Relaxed structures from a DFT study of an N vacancy near the interface of SiO2 on Si3N4

They can include metastable forms and reference structures, such as a clean host or a free molecule. Learned potentials proposed many of the starting structures, and made any amorphous part.

A periodic cell (H11N80O75Si97, charge -3), relaxed in r2SCAN:
263
Lattice="11.3 0 0 0 11.3 0 0.0291 0.0511 25.4063" pbc="T T T"
Si 1.054 7.952 0.005
O 6.328 10.168 0.092
Si 6.883 8.64 0.206
O 9.005 5.924 0.349
Si 3.215 9.753 0.303
O 10.502 10.592 0.324
N 1.816 6.501 0.394
N 10.72 7.87 0.424
Si 9.647 2.258 0.698
O 4.998 5.944 0.758
N 4.213 8.403 0.767
O 11.099 2.958 0.926
N 1.685 9.279 0.893
N 3.792 11.176 1.049
Si 1.164 2.023 1.073
Si 6.118 4.82 1.081
Si 5.527 10.944 1.235
N 8.32 3.114 1.273
Si 3.463 3.858 1.367
Si 10.014 6.618 1.421
N 6.278 1.079 1.561
O 2.569 2.542 1.671
N 5.084 3.539 1.715
N 9.269 0.875 1.827
N 6.671 7.982 1.781
Si 10.63 11.132 1.898
N 11.215 5.509 1.983
Si 1.532 6.171 2.038
Si 7.782 1.617 2.062
N 0.68 0.889 2.218
Si 5.08 8.435 2.33
N 2.703 4.977 2.38
N 7.122 5.292 2.4
Si 1.323 9.188 2.613
Si 5.526 2.177 2.702
N 5.247 10.086 2.741
Si 8.047 3.908 2.8
N 9.15 7.106 2.89
N 10.996 9.777 2.857
Si 3.791 11.042 2.86
Si 7.388 6.935 2.956
H 10.286 9.07 3.016
N 1.476 7.556 3.153
N 7.078 2.56 3.389
Si 10.985 4.6 3.441
H 3.478 7.308 3.499
N 2.425 10.206 3.474
N 4.333 1.282 3.602
N 4.479 7.444 3.56
N 0.894 3.421 3.744
N 9.503 3.814 3.714
Si 0.736 1.693 3.859
Si 2.377 4.285 3.914
H 9.749 1.819 4.183
N 10.51 1.232 4.487
Si 9.657 6.682 4.533
N 11.143 5.935 4.604
N 6.801 7.369 4.552
N 2.411 5.699 4.811
N 2.011 1.148 4.889
N 3.477 3.548 4.982
Si 1.291 6.921 4.955
Si 3.571 1.883 5.106
N 8.417 5.521 5.081
Si 1.986 10.715 5.092
H 7.455 2.405 5.223
Si 5.159 7.285 5.167
Si 9.047 4.002 5.452
N 0.438 10.372 5.68
Si 10.372 0.253 5.838
N 9.281 7.738 5.838
N 8.134 2.653 5.947
Si 7.764 6.83 5.894
Si 3.382 5.009 5.985
N 4.943 5.678 6.011
N 3.176 10.137 6.168
H 5.647 10.765 6.152
N 9.025 10.602 6.315
H 10.852 4.994 6.388
Si 3.609 8.44 6.518
N 4.262 1.537 6.642
N 5.352 8.371 6.613
N 10.187 4.277 6.651
Si 9.407 9.006 6.944
Si 4.418 11.103 6.866
N 10.836 0.779 7.365
N 2.323 5.123 7.372
Si 5.869 5.264 7.414
N 7.102 6.516 7.427
Si 0.493 10.601 7.405
Si 7.544 2.432 7.552
N 6.152 3.537 7.602
Si 1.715 6.737 7.616
Si 8.13 10.844 7.818
N 6.917 0.792 7.87
Si 6.471 8.124 7.914
N 7.885 9.096 7.885
N 10.919 9.207 7.928
N 3.115 7.67 8.044
Si 4.752 2.556 8.054
N 1.717 0.164 8.224
N 0.647 3.085 8.221
Si 10.317 3.712 8.231
Si 0.581 1.426 8.546
N 8.989 2.646 8.513
Si 2.003 3.994 8.622
N 4.378 10.767 8.555
N 4.907 5.552 8.783
N 3.347 3.062 8.876
N 0.639 6.9 8.977
Si 5.741 0.343 9.165
Si 4.226 7.032 9.302
Si 0.375 8.568 9.326
N 8.974 11.149 9.278
Si 2.787 10.893 9.438
N 5.587 8.125 9.45
N 5.277 1.881 9.609
N 10.252 4.795 9.561
H 5.242 5.032 9.586
Si 9.456 1.472 9.712
N 1.822 9.468 9.906
H 9.356 4.851 10.021
N 11.128 1.351 10.098
N 1.695 4.745 10.15
Si 0.259 5.679 10.195
N 6.478 10.617 10.288
Si 3.73 2.193 10.387
N 2.908 0.766 10.628
Si 8.044 11.165 10.705
Si 5.816 9.131 10.825
N 3.778 6.51 10.923
N 10.933 8.699 10.863
N 8.335 1.574 11.002
H 8.816 7.073 10.972
Si 2.92 4.981 11.298
Si 1.16 9.317 11.493
Si 0.66 1.273 11.705
N 3.719 3.469 11.66
Si 9.992 7.561 11.714
N 11.156 6.241 11.813
N 4.406 9.165 11.885
O 6.955 8.717 11.952
Si 3.701 7.624 12.243
N 0.826 10.73 12.315
N 8.573 10.775 12.307
N 2.009 8.039 12.443
Si 8.849 1.21 12.585
O 2.239 5.426 12.733
N 10.429 1.676 12.759
Si 1.137 6.614 12.906
O 5.615 4.664 12.957
Si 7.306 9.936 13.009
N 5.952 11.045 13.06
Si 4.437 3.533 13.25
N 9.586 8.182 13.271
Si 4.474 10.224 13.294
H 10.088 9.057 13.414
O 3.165 11.106 13.608
O 7.782 1.686 13.741
O 5.17 2.185 13.706
N 4.638 7.005 13.693
Si 1.567 10.818 13.811
Si 5.996 5.93 13.881
O 7.451 6.715 13.871
Si 6.301 1.113 14.016
Si 0.053 1.981 14.1
O 1.046 3.254 14.314
O 0.76 6.865 14.489
Si 8.388 7.94 14.464
O 3.517 3.834 14.621
O 0.831 0.648 14.693
N 7.482 9.402 14.653
O 1.373 9.481 14.73
N 4.756 9.493 14.883
Si 4.441 7.863 15.176
O 10.25 2.289 15.285
O 6.188 5.156 15.318
Si 2.18 3.368 15.443
Si 1.449 8.034 15.403
O 6.237 0.467 15.528
Si 6.18 10.121 15.626
O 2.965 7.587 15.749
O 9.098 7.746 15.917
O 2.392 1.936 16.265
O 5.529 7.373 16.321
O 1.535 4.419 16.574
Si 6.278 5.976 16.694
Si 10.245 2.024 16.838
O 10.426 5.751 16.847
O 0.799 8.201 16.887
O 8.746 1.558 17.183
Si 9.253 6.796 17.204
Si 1.661 0.906 17.336
O 0.054 0.957 17.325
O 7.759 6.146 17.347
O 6.091 9.893 17.259
Si 0.179 4.681 17.454
O 1.957 10.575 17.458
O 10.603 3.352 17.686
O 5.438 5.113 17.739
Si 1.205 9.25 18.061
O 4.665 2.769 18.37
Si 7.95 1.77 18.546
O 7.248 3.233 18.606
O 9.627 7.531 18.626
Si 5.81 10.739 18.61
O 6.823 0.666 18.695
O 2.24 1.543 18.73
Si 5.774 3.897 18.723
O 11.087 9.711 18.716
O 4.363 0.142 18.791
O 0.532 5.206 18.939
Si 3.797 1.626 19.125
O 2.071 8.414 19.198
Si 9.966 8.857 19.509
O 9.015 1.494 19.725
O 8.558 9.611 19.753
O 6.023 9.827 19.948
O 5.71 4.611 20.169
O 3.819 6.571 20.188
Si 0.713 5.009 20.522
Si 2.494 7.487 20.477
O 3.889 2.119 20.667
O 1.809 3.829 20.71
Si 7.372 9.839 20.848
O 1.317 6.461 20.981
O 10.583 8.739 21.025
Si 4.819 5.619 21.064
Si 8.961 0.984 21.251
O 10.636 4.566 21.318
Si 3.103 3.259 21.498
O 7.66 11.315 21.515
O 10.24 0.059 21.596
O 2.899 8.459 21.723
O 5.787 6.538 21.949
O 8.963 2.398 22.05
O 3.964 4.559 21.952
O 7.301 8.687 21.985
Si 10.84 9.947 22.111
O 1.121 10.244 22.323
Si 10.039 3.548 22.478
O 2.649 2.487 22.817
Si 6.815 7.39 22.858
O 11.292 2.684 22.995
Si 2.187 9.203 22.964
O 8.086 6.456 23.252
O 10.16 9.464 23.484
Si 1.403 2.955 23.706
O 9.327 4.315 23.712
O 1.431 4.637 23.774
O 1.283 8.149 23.807
O 3.654 6.552 23.996
O 3.202 9.862 24.048
Si 8.325 5.36 24.445
N 6.109 7.796 24.356
Si 2.521 5.526 24.62
H 9.562 1.813 24.733
O 1.505 1.877 24.909
O 6.909 4.767 25.005
Si 4.699 7.186 25.111
Si 9.974 9.271 25.08
O 3.33 4.256 25.215
O 8.445 8.887 25.258

A periodic cell (H11N80O75Si97, charge -2, net moment 1 μB), relaxed in r2SCAN:
263
Lattice="11.3 0 0 0 11.3 0 0.0291 0.0511 25.4063" pbc="T T T"
O 6.301 10.157 0.111
Si 6.865 8.634 0.229
O 8.96 5.932 0.34
N 1.781 6.455 0.291
Si 3.205 9.744 0.284
O 10.482 10.596 0.313
N 10.71 7.859 0.389
Si 9.613 2.24 0.678
O 4.985 5.938 0.777
N 4.183 8.385 0.795
N 1.659 9.286 0.822
O 11.075 2.923 0.886
Si 1.147 2 1.043
Si 6.105 4.807 1.077
N 3.77 11.165 1.05
Si 5.502 10.938 1.249
N 8.295 3.102 1.273
Si 3.449 3.839 1.347
Si 10 6.611 1.387
N 6.255 1.069 1.578
O 2.547 2.528 1.642
N 5.069 3.531 1.718
N 9.246 0.864 1.824
N 6.628 7.979 1.811
N 11.18 5.468 1.923
Si 1.503 6.122 1.922
Si 10.611 11.124 1.887
Si 7.763 1.606 2.068
N 0.666 0.88 2.206
N 2.688 4.969 2.351
N 7.105 5.287 2.406
Si 5.037 8.441 2.365
Si 1.305 9.167 2.538
Si 5.506 2.174 2.708
Si 8.029 3.897 2.796
N 10.984 9.76 2.831
N 5.212 10.091 2.763
Si 7.389 6.929 2.944
N 9.142 7.113 2.867
N 1.465 7.513 2.949
Si 3.75 11.044 2.859
H 10.275 9.046 2.962
N 7.06 2.554 3.399
Si 10.966 4.59 3.399
N 2.391 10.174 3.462
N 4.295 1.295 3.609
H 3.486 7.186 3.56
N 0.883 3.423 3.725
N 9.489 3.799 3.705
N 4.434 7.518 3.677
Si 0.724 1.691 3.835
Si 2.344 4.331 3.905
H 9.74 1.842 4.128
N 10.488 1.252 4.46
N 11.135 5.93 4.541
Si 9.664 6.693 4.503
N 6.831 7.369 4.564
Si 1.235 7.042 4.746
N 2.374 5.774 4.792
N 1.982 1.118 4.884
N 3.404 3.576 5.012
Si 3.517 1.901 5.102
N 8.429 5.522 5.07
Si 1.929 10.669 5.076
H 7.451 2.425 5.215
Si 5.24 7.252 5.183
Si 9.058 4.003 5.44
N 0.372 10.392 5.675
Si 10.332 0.282 5.808
N 9.291 7.738 5.835
Si 7.8 6.816 5.904
N 8.121 2.671 5.951
Si 3.307 5.062 5.987
N 4.897 5.692 6.031
N 3.104 10.08 6.206
H 5.576 10.733 6.245
N 8.986 10.629 6.298
H 10.867 5.005 6.369
N 10.188 4.304 6.648
N 5.265 8.332 6.609
N 4.195 1.532 6.655
Si 3.535 8.444 6.73
Si 9.38 9.028 6.913
Si 4.325 11.106 6.898
N 10.791 0.817 7.342
N 2.317 5.184 7.406
Si 5.841 5.253 7.423
N 7.08 6.511 7.411
Si 0.43 10.614 7.385
Si 7.527 2.447 7.548
N 6.116 3.521 7.612
Si 1.752 6.827 7.686
N 7.833 9.111 7.836
Si 8.088 10.856 7.794
N 6.877 0.812 7.889
Si 6.449 8.109 7.906
N 10.852 9.242 7.953
Si 4.711 2.547 8.057
N 1.689 0.181 8.158
N 0.64 3.128 8.23
Si 10.305 3.756 8.232
N 3.186 7.673 8.255
Si 0.579 1.464 8.463
N 8.979 2.676 8.511
Si 1.994 4.051 8.63
N 4.306 10.79 8.612
N 4.952 5.529 8.842
N 3.324 3.095 8.88
N 0.634 6.938 9.052
Si 5.716 0.341 9.182
N 8.953 11.161 9.245
Si 0.308 8.594 9.343
Si 4.308 6.998 9.41
Si 2.692 10.927 9.418
N 5.652 8.114 9.485
N 5.183 1.848 9.646
N 10.259 4.808 9.589
H 5.308 4.972 9.611
Si 9.469 1.472 9.665
N 1.763 9.521 9.896
N 11.155 1.315 10.038
H 9.361 4.872 10.046
N 1.705 4.768 10.185
Si 0.263 5.705 10.23
N 6.487 10.633 10.297
Si 3.653 2.247 10.389
N 2.626 0.894 10.61
Si 8.064 11.181 10.697
Si 5.861 9.135 10.847
N 10.926 8.723 10.918
N 8.408 1.583 11.003
N 3.846 6.489 11.011
H 8.823 7.083 11.018
Si 2.93 4.994 11.341
Si 0.779 1.084 11.51
Si 1.185 9.285 11.493
N 3.704 3.462 11.695
Si 9.998 7.564 11.763
N 11.159 6.246 11.858
N 4.446 9.178 11.911
O 7.006 8.732 11.966
Si 3.74 7.636 12.295
N 0.948 10.743 12.298
N 8.647 10.768 12.279
N 2.031 8.034 12.435
Si 8.99 1.193 12.552
N 10.61 1.631 12.7
O 2.243 5.422 12.774
Si 1.151 6.617 12.932
O 5.614 4.71 12.956
Si 7.383 9.947 13.018
N 6.029 11.063 13.062
Si 4.49 3.535 13.26
N 9.61 8.178 13.323
Si 4.553 10.244 13.321
H 10.129 9.037 13.486
O 3.235 11.141 13.603
O 7.929 1.659 13.727
O 5.308 2.222 13.671
N 4.651 7.038 13.744
Si 1.648 10.804 13.825
Si 6.005 5.954 13.911
O 7.458 6.739 13.903
Si 6.422 1.136 14.003
Si 0.049 1.937 14.148
O 1.133 3.138 14.229
O 0.809 6.876 14.516
Si 8.406 7.948 14.51
O 3.56 3.786 14.627
O 0.862 0.615 14.676
N 7.538 9.433 14.668
O 1.449 9.466 14.709
N 4.812 9.528 14.908
Si 4.484 7.902 15.228
O 10.255 2.284 15.288
O 6.19 5.164 15.335
Si 2.209 3.316 15.422
Si 1.492 8.037 15.436
O 6.325 0.506 15.518
Si 6.245 10.163 15.642
O 3.01 7.627 15.812
O 9.103 7.758 15.963
O 2.412 1.897 16.257
O 5.583 7.395 16.346
O 1.508 4.369 16.507
Si 6.302 5.979 16.718
O 10.451 5.755 16.843
Si 10.241 2.017 16.857
O 0.793 8.222 16.883
O 8.743 1.551 17.184
Si 9.275 6.787 17.235
O 0.067 0.958 17.308
O 6.141 9.927 17.264
Si 1.675 0.897 17.356
Si 0.19 4.668 17.442
O 7.788 6.121 17.361
O 1.959 10.571 17.471
O 10.591 3.353 17.68
O 5.446 5.131 17.757
Si 1.201 9.25 18.079
O 4.675 2.777 18.352
Si 7.955 1.783 18.556
O 7.26 3.248 18.601
Si 5.823 10.754 18.622
O 6.819 0.692 18.721
O 2.251 1.555 18.733
Si 5.781 3.903 18.731
O 9.654 7.511 18.656
O 11.08 9.711 18.723
O 4.367 0.146 18.765
O 0.578 5.176 18.918
Si 3.816 1.633 19.116
O 2.069 8.396 19.188
Si 9.972 8.85 19.532
O 9.031 1.496 19.719
O 8.554 9.587 19.768
O 6.024 9.834 19.951
O 5.71 4.601 20.183
O 3.812 6.548 20.191
Si 0.728 4.99 20.513
Si 2.493 7.473 20.473
O 3.925 2.119 20.654
O 1.828 3.814 20.701
Si 7.369 9.838 20.861
O 1.313 6.448 20.97
O 10.603 8.744 21.038
Si 4.813 5.607 21.077
Si 8.963 0.987 21.25
O 10.645 4.548 21.298
Si 3.116 3.238 21.494
O 7.663 11.317 21.51
O 10.243 0.065 21.592
O 2.897 8.467 21.697
O 8.947 2.405 22.039
O 3.967 4.54 21.967
O 5.77 6.544 21.955
O 7.279 8.696 22.004
Si 10.844 9.959 22.122
O 1.125 10.267 22.333
Si 10.034 3.545 22.467
O 2.644 2.426 22.782
Si 6.795 7.393 22.869
Si 2.193 9.21 22.944
O 11.275 2.661 22.983
O 8.065 6.452 23.243
O 10.134 9.473 23.48
Si 1.401 2.909 23.669
O 9.324 4.32 23.701
O 1.462 4.59 23.704
O 1.273 8.148 23.755
O 3.68 6.536 23.977
O 3.23 9.835 24.029
Si 8.304 5.353 24.431
N 6.1 7.789 24.378
Si 2.538 5.491 24.551
H 9.498 1.799 24.715
O 1.5 1.845 24.884
O 6.889 4.755 24.999
Si 4.686 7.176 25.124
Si 9.957 9.271 25.075
O 3.338 4.237 25.192
O 8.431 8.888 25.302
Si 1.071 7.985 25.355

A periodic cell (H11N80O75Si97, charge +2, net moment 1 μB), relaxed in r2SCAN:
263
Lattice="11.3 0 0 0 11.3 0 0.0291 0.0511 25.4063" pbc="T T T"
O 6.271 10.178 0.121
Si 6.832 8.656 0.243
O 8.914 5.929 0.331
N 1.757 6.487 0.263
Si 3.177 9.765 0.264
O 10.452 10.616 0.305
N 10.683 7.883 0.381
Si 9.584 2.276 0.661
O 4.938 5.979 0.815
N 4.142 8.413 0.833
N 1.624 9.31 0.799
O 11.038 2.955 0.946
Si 1.117 2.032 1.029
N 3.727 11.195 1.041
Si 6.064 4.846 1.065
Si 5.465 10.972 1.233
N 8.25 3.121 1.256
Si 3.416 3.877 1.343
Si 9.958 6.628 1.334
N 6.211 1.104 1.566
O 2.5 2.579 1.66
N 5.028 3.574 1.734
N 9.222 0.898 1.833
N 11.148 5.485 1.889
Si 1.464 6.129 1.858
N 6.576 8.02 1.856
Si 10.576 11.148 1.858
Si 7.727 1.623 2.043
N 0.651 0.892 2.199
N 2.658 5.021 2.374
N 7.061 5.312 2.418
Si 4.991 8.498 2.395
Si 1.258 9.218 2.485
Si 5.476 2.213 2.686
Si 7.983 3.912 2.767
N 9.105 7.117 2.849
N 10.947 9.791 2.832
N 5.175 10.15 2.776
Si 3.71 11.083 2.823
Si 7.347 6.952 2.937
N 1.397 7.545 2.914
H 10.242 9.06 2.884
Si 10.931 4.544 3.31
N 7.028 2.57 3.396
N 2.372 10.175 3.456
N 4.24 1.35 3.598
N 0.869 3.433 3.744
N 9.462 3.787 3.667
H 3.491 7.213 3.663
Si 0.71 1.686 3.804
N 4.39 7.65 3.805
Si 2.303 4.377 3.907
H 9.697 1.694 3.974
N 10.477 1.268 4.449
Si 9.611 6.657 4.441
N 11.086 5.892 4.493
Si 1.122 6.973 4.531
N 6.831 7.395 4.629
N 2.344 5.856 4.824
N 1.952 1.104 4.909
Si 3.456 1.949 5.046
H 7.449 2.409 5.14
N 3.348 3.635 5.053
N 8.4 5.484 5.054
Si 1.928 10.632 5.057
Si 5.258 7.339 5.25
Si 9.052 3.965 5.391
N 0.37 10.343 5.649
Si 10.316 0.25 5.739
N 9.319 7.678 5.828
N 8.094 2.646 5.914
Si 7.818 6.772 5.912
Si 3.292 5.129 5.981
H 5.528 10.792 5.993
N 4.854 5.782 6.112
H 10.843 5 6.33
N 3.076 9.988 6.272
N 8.984 10.592 6.25
N 4.13 1.555 6.627
N 10.174 4.295 6.625
Si 4.314 11.172 6.707
N 5.301 8.359 6.779
Si 9.403 8.995 6.851
N 10.777 0.807 7.277
Si 0.427 10.615 7.335
N 2.328 5.224 7.428
Si 5.843 5.222 7.436
N 7.116 6.445 7.435
Si 7.492 2.41 7.484
Si 3.862 8.923 7.47
N 6.068 3.465 7.607
Si 8.11 10.814 7.749
N 6.843 0.738 7.824
N 7.913 9.066 7.839
N 10.849 9.257 7.921
Si 4.664 2.495 8.024
Si 6.585 8.036 7.975
N 1.683 0.213 8.121
Si 10.248 3.78 8.209
N 0.596 3.131 8.266
Si 0.533 1.457 8.397
N 8.938 2.68 8.476
Si 1.982 3.989 8.544
Si 2.068 6.479 8.545
N 3.311 7.628 8.51
N 4.277 10.528 8.457
N 3.303 3.082 8.877
N 5.038 5.45 8.925
Si 5.728 0.193 9.098
N 0.553 6.991 9.067
N 8.924 11.172 9.212
Si 0.217 8.647 9.341
Si 2.568 10.941 9.43
N 5.006 1.621 9.54
Si 9.42 1.473 9.61
H 5.412 4.832 9.639
N 10.257 4.783 9.622
Si 4.561 6.922 9.583
N 5.827 8.062 9.57
N 1.705 9.529 9.867
N 11.117 1.263 9.972
N 1.867 5.1 9.967
H 9.42 4.705 10.186
Si 0.192 5.753 10.265
N 6.507 10.595 10.274
Si 3.598 2.222 10.38
N 2.454 0.939 10.645
Si 8.076 11.182 10.696
N 10.91 8.71 10.941
Si 5.96 9.113 10.933
N 8.447 1.595 10.994
N 4.013 6.452 11.121
H 8.819 7.062 11.078
Si 3.037 5.014 11.332
Si 0.638 0.83 11.401
Si 1.207 9.191 11.494
N 3.714 3.437 11.649
Si 9.977 7.564 11.83
N 11.161 6.236 11.886
N 4.521 9.16 11.932
O 7.126 8.743 12.004
N 8.739 10.773 12.247
N 1.006 10.664 12.286
Si 3.822 7.632 12.375
N 2.079 7.952 12.351
Si 9.095 1.187 12.514
N 10.807 1.582 12.602
O 2.219 5.335 12.697
O 5.596 4.744 12.947
Si 1.191 6.574 12.944
N 6.132 11.067 13.033
Si 7.497 9.96 13.066
Si 4.542 3.523 13.267
Si 4.656 10.254 13.345
N 9.637 8.157 13.389
O 3.31 11.149 13.515
O 5.423 2.228 13.567
H 10.248 8.93 13.639
O 8.058 1.655 13.69
N 4.657 7.045 13.807
Si 1.757 10.744 13.823
O 7.455 6.764 13.926
Si 6.529 1.151 13.977
Si 6.019 5.951 13.96
Si 0.135 1.865 14.157
O 1.22 3.05 14.178
O 0.93 6.846 14.519
O 0.921 0.527 14.636
O 3.602 3.731 14.599
Si 8.417 7.942 14.584
O 1.623 9.377 14.633
N 7.606 9.467 14.703
N 4.881 9.549 14.914
O 10.264 2.168 15.196
Si 4.551 7.927 15.303
Si 2.254 3.273 15.431
O 6.206 5.137 15.351
O 6.395 0.543 15.484
Si 1.583 8.005 15.485
Si 6.306 10.204 15.682
O 3.093 7.63 15.913
O 9.114 7.771 16.017
O 2.429 1.853 16.238
O 5.703 7.404 16.337
O 1.537 4.355 16.445
Si 6.361 5.955 16.747
Si 10.229 1.997 16.806
O 10.534 5.802 16.814
O 0.795 8.26 16.851
O 8.726 1.574 17.14
O 0.074 0.965 17.26
Si 9.326 6.771 17.273
O 6.147 9.966 17.274
Si 1.68 0.895 17.385
Si 0.224 4.666 17.405
O 7.859 6.055 17.35
O 10.58 3.374 17.534
O 1.956 10.574 17.473
O 5.462 5.158 17.777
Si 1.188 9.26 18.092
O 4.664 2.81 18.361
Si 7.957 1.807 18.539
O 7.26 3.27 18.591
Si 5.815 10.789 18.647
O 6.818 0.72 18.703
O 2.243 1.59 18.735
O 9.687 7.483 18.692
O 11.058 9.71 18.709
O 4.356 0.177 18.756
Si 5.782 3.92 18.757
O 0.605 5.106 18.893
Si 3.813 1.663 19.131
O 2.059 8.389 19.166
Si 9.969 8.846 19.553
O 9.051 1.506 19.679
O 8.538 9.554 19.778
O 6.01 9.856 19.956
O 5.709 4.616 20.205
O 3.799 6.55 20.187
Si 0.72 4.981 20.503
Si 2.478 7.471 20.459
O 3.923 2.133 20.669
O 1.815 3.812 20.73
O 1.288 6.452 20.935
Si 7.356 9.853 20.866
O 10.62 8.77 21.048
Si 4.798 5.621 21.088
Si 8.956 1.01 21.219
O 10.623 4.564 21.276
Si 3.115 3.249 21.512
O 7.66 11.341 21.48
O 10.235 0.096 21.584
O 2.868 8.481 21.676
O 8.918 2.43 22.003
O 3.953 4.559 21.988
O 5.731 6.576 21.975
O 7.242 8.74 22.036
Si 10.832 9.996 22.12
Si 9.998 3.567 22.436
O 1.109 10.31 22.359
O 2.635 2.44 22.803
Si 6.759 7.427 22.873
Si 2.176 9.231 22.916
O 11.235 2.687 22.979
O 8.031 6.49 23.25
O 10.092 9.502 23.473
Si 1.367 2.93 23.64
O 9.277 4.329 23.685
O 1.436 4.613 23.695
O 1.245 8.166 23.725
O 3.664 6.573 23.983
O 3.22 9.825 24.025
Si 8.259 5.365 24.4
N 6.076 7.807 24.408
Si 2.519 5.516 24.512
H 9.506 1.818 24.705
O 1.447 1.882 24.882
O 6.841 4.786 25.001
Si 4.655 7.207 25.138
Si 9.917 9.295 25.055
O 3.309 4.279 25.201
Si 1.035 8.01 25.31
O 8.408 8.906 25.373
